Relaxed structures from a DFT study of anatase TiO2 with 1 Y for Ti and 1 Ta for Ti in 16 formula units; lowest arrangement found, stress-free

They can include metastable forms, forms that only their symmetry keeps from distorting, and reference structures, such as a clean host or a free molecule. Many lattices were held, and may come from another functional. Learned potentials proposed many of the starting structures, and made any amorphous part.

A crystal, started in the anatase structure (32 O, 1 Ta, 14 Ti and 1 Y atoms), loosely relaxed in PBEsol with the lattice free:
48
Lattice="7.6032 -0.0005 0.0143 -0.0005 7.6031 -0.0041 0.0177 -0.005 9.7482" pbc="T T T"
O 7.6 5.694 0.435
O 7.603 1.878 0.45
O 3.786 1.755 0.567
O 3.788 5.854 0.583
O 0.01 3.787 1.957
O 7.598 7.59 1.998
O 3.799 3.806 2.208
O 3.811 7.586 2.233
Ti 7.6 1.893 2.412
Ti 7.6 5.689 2.434
Ti 3.8 5.738 2.544
Ta 3.8 1.898 2.557
O 1.861 1.888 2.896
O 5.737 1.899 2.901
O 1.88 5.692 2.876
O 5.718 5.681 2.884
O 7.597 5.71 4.441
O 3.799 1.863 4.544
O 7.595 1.853 4.469
O 3.799 5.708 4.496
Ti 1.827 1.859 4.943
Ti 1.863 5.686 4.852
Ti 5.701 5.681 4.866
Ti 5.742 1.861 4.957
O 1.872 3.786 5.217
O 5.741 3.786 5.234
O 1.879 7.58 5.283
O 5.711 7.579 5.298
O 1.91 5.712 6.838
O 1.888 1.859 6.852
O 5.741 1.861 6.866
O 5.719 5.708 6.854
Ti 2 3.802 7.189
Ti 5.849 3.803 7.214
Ti 1.903 7.563 7.295
Ti 5.732 7.562 7.306
O 0.027 3.811 7.503
O 3.811 3.793 7.471
O 7.615 7.573 7.74
O 3.813 7.58 7.757
O 1.777 3.767 9.119
O 5.869 3.761 9.15
O 1.901 7.588 9.287
O 5.723 7.589 9.298
Ti 0.025 3.791 9.69
Y 3.822 3.817 9.696
Ti 3.813 7.572 9.711
Ti 7.617 7.577 9.747

A crystal, started in the anatase structure (TaTi14YO32), loosely relaxed in PBEsol with the lattice free:
{"group": "C2", "cell": {"a": 10.757, "b": 10.756, "c": 9.735, "beta": 90.23}, "sites": [["O", "4c", 0, 0.7502, 0.2314], ["O", "4c", 0.0004, 0.2499, 0.2072], ["O", "4c", 0.0006, 0.0015, 0.7028], ["O", "4c", 0.0013, 0.4981, 0.2977], ["O", "4c", 0.1242, 0.3732, 0.4575], ["O", "4c", 0.1244, 0.1247, 0.5429], ["O", "4c", 0.1254, 0.3756, 0.0457], ["O", "4c", 0.1257, 0.1245, 0.9548], ["O", "4c", 0.1263, 0.6229, 0.5356], ["O", "4c", 0.1272, 0.8765, 0.4638], ["O", "4c", 0.1327, 0.6153, 0.9373], ["O", "4c", 0.1357, 0.8838, 0.0608], ["O", "4c", 0.2477, 0.2496, 0.7029], ["O", "4c", 0.249, 0.2515, 0.2977], ["O", "4c", 0.2497, 0.5007, 0.2043], ["O", "4c", 0.2499, 0.5015, 0.7739], ["Ta", "2a", 0, 0.25, 0], ["Ti", "2b", 0, 0.4979, 0.5], ["Ti", "2b", 0, 0.9968, 0.5], ["Ti", "4c", 0.1186, 0.6309, 0.7391], ["Ti", "4c", 0.1271, 0.1227, 0.7424], ["Ti", "4c", 0.128, 0.3776, 0.2576], ["Ti", "4c", 0.1328, 0.8825, 0.2599], ["Ti", "4c", 0.2493, 0.7477, 0.4998], ["Ti", "4c", 0.2493, 0.5006, 0.9933], ["Y", "2a", 0, 0.7509, 0]]}

A crystal, started in the anatase structure (TaTi14YO32), loosely relaxed in PBEsol with the lattice free:
{"group": "Pm", "cell": {"a": 7.605, "b": 7.599, "c": 9.739, "beta": 90.42}, "sites": [["O", "1a", 0.0056, 0, 0.2014], ["O", "1a", 0.0171, 0, 0.7762], ["O", "1a", 0.2528, 0, 0.0416], ["O", "1a", 0.2563, 0, 0.4551], ["O", "1a", 0.502, 0, 0.2036], ["O", "1a", 0.5035, 0, 0.7936], ["O", "1a", 0.749, 0, 0.4581], ["O", "1a", 0.7512, 0, 0.0426], ["O", "1b", 0.0034, 0.5, 0.2318], ["O", "1b", 0.009, 0.5, 0.7682], ["O", "1b", 0.2568, 0.5, 0.4631], ["O", "1b", 0.273, 0.5, 0.0608], ["O", "1b", 0.5059, 0.5, 0.2294], ["O", "1b", 0.5085, 0.5, 0.7971], ["O", "1b", 0.7353, 0.5, 0.0646], ["O", "1b", 0.7514, 0.5, 0.4662], ["O", "2c", 0.0039, 0.2444, 0.5375], ["O", "2c", 0.2549, 0.2467, 0.2962], ["O", "2c", 0.2582, 0.2517, 0.7037], ["O", "2c", 0.5021, 0.2499, 0.9544], ["O", "2c", 0.5028, 0.2481, 0.5439], ["O", "2c", 0.7523, 0.2477, 0.7042], ["O", "2c", 0.7542, 0.2482, 0.2985], ["O", "2c", 0.9913, 0.2337, 0.9371], ["Ta", "1a", 0.7553, 0, 0.2489], ["Ti", "1a", 0.009, 0, 0.9852], ["Ti", "1a", 0.2541, 0, 0.2516], ["Ti", "1a", 0.4992, 0, 0.9924], ["Ti", "1b", 0.2722, 0.5, 0.2599], ["Ti", "1b", 0.5041, 0.5, 0.005], ["Ti", "1b", 0.7677, 0.5, 0.2611], ["Ti", "2c", 0.0076, 0.2506, 0.7397], ["Ti", "2c", 0.2519, 0.2494, 0.499], ["Ti", "2c", 0.5026, 0.2526, 0.7499], ["Ti", "2c", 0.7485, 0.2518, 0.5075], ["Y", "1b", 0.0036, 0.5, 0.0007]]}

A crystal, started in the anatase structure (32 O, 1 Ta, 14 Ti and 1 Y atoms), loosely relaxed in PBEsol with the lattice free:
48
Lattice="7.5928 0.0003 0.0146 0.0003 7.6192 0.0066 0.0181 0.0082 9.732" pbc="T T T"
Ti 3.789 3.807 0.072
Ti 7.533 3.807 0.078
Ti 3.673 7.615 0.115
Ti 7.432 7.616 0.107
O 3.764 1.925 0.463
O 7.551 1.922 0.465
O 3.771 5.689 0.467
O 7.544 5.693 0.468
O 3.819 3.806 2.018
O 7.539 3.806 2.019
O 3.789 7.616 2.097
O 7.546 7.617 2.097
Ti 3.821 1.891 2.428
Ti 7.555 1.887 2.429
Ti 3.82 5.705 2.433
Ti 7.557 5.708 2.435
O 1.878 1.954 2.775
O 1.878 5.675 2.776
O 5.678 1.914 2.855
O 5.678 5.7 2.858
O 3.799 1.92 4.407
O 7.548 1.909 4.417
O 3.799 5.702 4.409
O 7.547 5.714 4.419
Ti 1.875 1.942 4.691
Ti 1.875 5.795 4.695
Ti 5.673 1.901 4.877
Ti 5.673 5.725 4.879
O 1.87 0.008 5.012
O 1.855 3.812 5.135
O 5.675 3.811 5.31
O 5.66 7.622 5.341
O 1.92 2.009 6.675
O 1.915 5.621 6.665
O 5.676 1.916 6.868
O 5.677 5.705 6.869
Ta 1.885 3.816 7.23
Y 1.874 0.006 7.303
Ti 5.677 3.815 7.281
Ti 5.666 7.624 7.348
O 3.792 3.815 7.737
O 7.573 3.812 7.734
O 3.916 7.607 7.92
O 7.425 7.609 7.903
O 1.882 3.822 9.281
O 5.681 3.814 9.303
O 1.883 0.009 9.542
O 5.666 0.019 9.536

A crystal, started in the anatase structure (TaTi14YO32), loosely relaxed in PBEsol with the lattice free:
{"group": "C2", "cell": {"a": 10.762, "b": 10.757, "c": 9.738, "beta": 90.31}, "sites": [["O", "4c", 0.0001, 0.7477, 0.706], ["O", "4c", 0.0011, 0.9999, 0.2308], ["O", "4c", 0.0012, 0.4993, 0.2047], ["O", "4c", 0.0021, 0.2518, 0.2974], ["O", "4c", 0.1238, 0.3777, 0.4571], ["O", "4c", 0.124, 0.3742, 0.0444], ["O", "4c", 0.1247, 0.6246, 0.5444], ["O", "4c", 0.1254, 0.6232, 0.956], ["O", "4c", 0.1265, 0.1269, 0.5357], ["O", "4c", 0.1279, 0.8751, 0.4616], ["O", "4c", 0.1335, 0.1338, 0.9366], ["O", "4c", 0.1361, 0.8658, 0.0586], ["O", "4c", 0.2461, 0.5006, 0.7051], ["O", "4c", 0.2485, 0.2486, 0.771], ["O", "4c", 0.2494, 0.4977, 0.2982], ["O", "4c", 0.2495, 0.2489, 0.2017], ["Ta", "2b", 0, 0.7515, 0.5], ["Ti", "2a", 0, 0.4962, 0], ["Ti", "2b", 0, 0.2559, 0.5], ["Ti", "4c", 0.1172, 0.1182, 0.7381], ["Ti", "4c", 0.1256, 0.6219, 0.7572], ["Ti", "4c", 0.1257, 0.3734, 0.2511], ["Ti", "4c", 0.1375, 0.8683, 0.2534], ["Ti", "4c", 0.2475, 0.2487, 0.9965], ["Ti", "4c", 0.2491, 0.5036, 0.4984], ["Y", "2a", 0, 0.9999, 0]]}

A crystal, started in the anatase structure (32 O, 1 Ta, 14 Ti and 1 Y atoms), relaxed in PBEsol with the lattice free:
48
Lattice="7.6043 -0.0011 -0.0265 -0.0011 7.605 0.0082 -0.0328 0.0103 9.7358" pbc="T T T"
O 0.026 1.911 0.165
O 0.081 5.717 0.241
O 3.824 1.908 0.433
O 3.788 5.71 0.404
O 7.507 3.941 1.793
O 7.511 7.491 1.783
O 3.777 0.004 1.963
O 3.778 3.809 1.969
Ti 0.021 5.718 2.29
Ti 3.75 5.712 2.338
Y 7.589 1.914 2.402
Ti 3.79 1.909 2.457
O 1.878 5.712 2.826
O 5.667 5.714 2.822
O 2.031 1.9 3.008
O 5.546 1.899 3.031
O -0.009 5.718 4.387
O 3.766 5.71 4.397
O 3.796 1.917 4.643
O 7.578 1.91 4.653
Ta 5.688 5.711 4.833
Ti 2.017 1.908 4.947
Ti 5.784 1.908 4.944
Ti 1.879 5.711 4.871
O 1.881 3.835 5.302
O 5.684 3.823 5.311
O 1.886 7.587 5.305
O 5.678 7.599 5.314
O 1.894 1.909 6.925
O 5.652 1.908 6.942
O 1.888 5.71 6.851
O 5.636 5.71 6.868
Ti 5.629 0.013 7.342
Ti 1.854 3.802 7.276
Ti 5.631 3.785 7.346
Ti 1.852 7.596 7.28
O 7.571 3.857 7.631
O 7.57 7.577 7.632
O 3.76 3.823 7.708
O 3.759 7.596 7.709
O 1.896 0.028 9.262
O 1.893 3.808 9.27
O 5.652 3.836 9.263
O 5.649 7.607 9.264
Ti -0.013 0.096 9.618
Ti -0.013 3.895 9.626
Ti 3.751 0.039 9.708
Ti 3.75 3.801 9.713

A crystal, started in the anatase structure (32 O, 1 Ta, 14 Ti and 1 Y atoms), relaxed in r2SCAN+rVV10 with the lattice free:
48
Lattice="7.6129 -0.0007 -0.0251 -0.0006 7.6164 0.0087 -0.0311 0.0109 9.715" pbc="T T T"
O 0.013 1.914 0.153
O 0.062 5.726 0.234
O 3.823 1.912 0.429
O 3.786 5.719 0.4
O 7.538 3.95 1.795
O 7.542 7.503 1.787
O 3.787 0.004 1.964
O 3.788 3.817 1.97
Ti 0.02 5.728 2.285
Ti 3.754 5.721 2.335
Y 7.603 1.919 2.4
Ti 3.799 1.912 2.453
O 1.885 5.721 2.818
O 5.679 5.724 2.813
O 2.041 1.907 3
O 5.555 1.905 3.022
O -0.008 5.727 4.384
O 3.776 5.718 4.394
O 3.803 1.918 4.644
O 7.588 1.912 4.657
Ta 5.699 5.72 4.824
Ti 2.022 1.911 4.939
Ti 5.791 1.911 4.938
Ti 1.886 5.72 4.86
O 1.887 3.841 5.286
O 5.691 3.831 5.295
O 1.892 7.599 5.29
O 5.685 7.609 5.299
O 1.891 5.718 6.841
O 1.897 1.912 6.916
O 5.66 1.911 6.932
O 5.641 5.718 6.857
Ti 5.634 0.011 7.325
Ti 1.855 3.808 7.26
Ti 5.635 3.791 7.33
Ti 1.854 7.606 7.264
O 7.578 3.864 7.61
O 7.578 7.589 7.612
O 3.764 3.828 7.687
O 3.763 7.609 7.689
O 1.896 0.028 9.247
O 5.656 3.844 9.247
O 5.654 7.618 9.249
O 1.893 3.817 9.255
Ti -0.015 0.094 9.597
Ti -0.015 3.9 9.605
Ti 3.753 0.041 9.689
Ti 3.753 3.81 9.694

A crystal, started in the anatase structure (32 O, 1 Ta, 14 Ti and 1 Y atoms), relaxed in LDA with the lattice free:
48
Lattice="7.5463 -0.0004 -0.0299 -0.0004 7.5379 0.0013 -0.0372 0.0015 9.6564" pbc="T T T"
O 0.051 1.892 0.16
O 0.132 5.661 0.242
O 3.811 1.891 0.424
O 3.764 5.66 0.389
O 7.39 3.899 1.764
O 7.391 7.421 1.763
O 3.741 0.007 1.95
O 3.742 3.774 1.952
Ti 0.019 5.661 2.256
Ti 3.721 5.66 2.311
Ti 3.76 1.891 2.444
Y 7.53 1.891 2.376
O 1.855 5.659 2.79
O 5.615 5.66 2.784
O 2.009 1.886 2.981
O 5.507 1.885 3.002
O -0.012 5.663 4.341
O 3.728 5.661 4.351
O 3.765 1.897 4.588
O 7.524 1.894 4.615
Ti 1.858 5.661 4.82
Ta 5.64 5.661 4.78
Ti 1.974 1.893 4.905
Ti 5.72 1.892 4.898
O 1.864 3.802 5.252
O 5.633 3.787 5.262
O 1.866 7.521 5.253
O 5.631 7.536 5.263
O 1.875 5.661 6.792
O 5.593 5.661 6.807
O 1.881 1.892 6.869
O 5.608 1.892 6.885
Ti 1.848 0.001 7.216
Ti 1.848 3.782 7.217
Ti 5.594 0.02 7.279
Ti 5.594 3.762 7.28
O 3.732 3.793 7.638
O 7.512 3.821 7.559
O 3.732 7.529 7.638
O 7.512 7.501 7.56
O 1.882 0.026 9.191
O 1.881 3.76 9.192
O 5.611 3.799 9.184
O 5.611 7.524 9.185
Ti -0.013 0.015 9.543
Ti -0.013 3.778 9.544
Ti 3.725 0.029 9.629
Ti 3.725 3.756 9.63
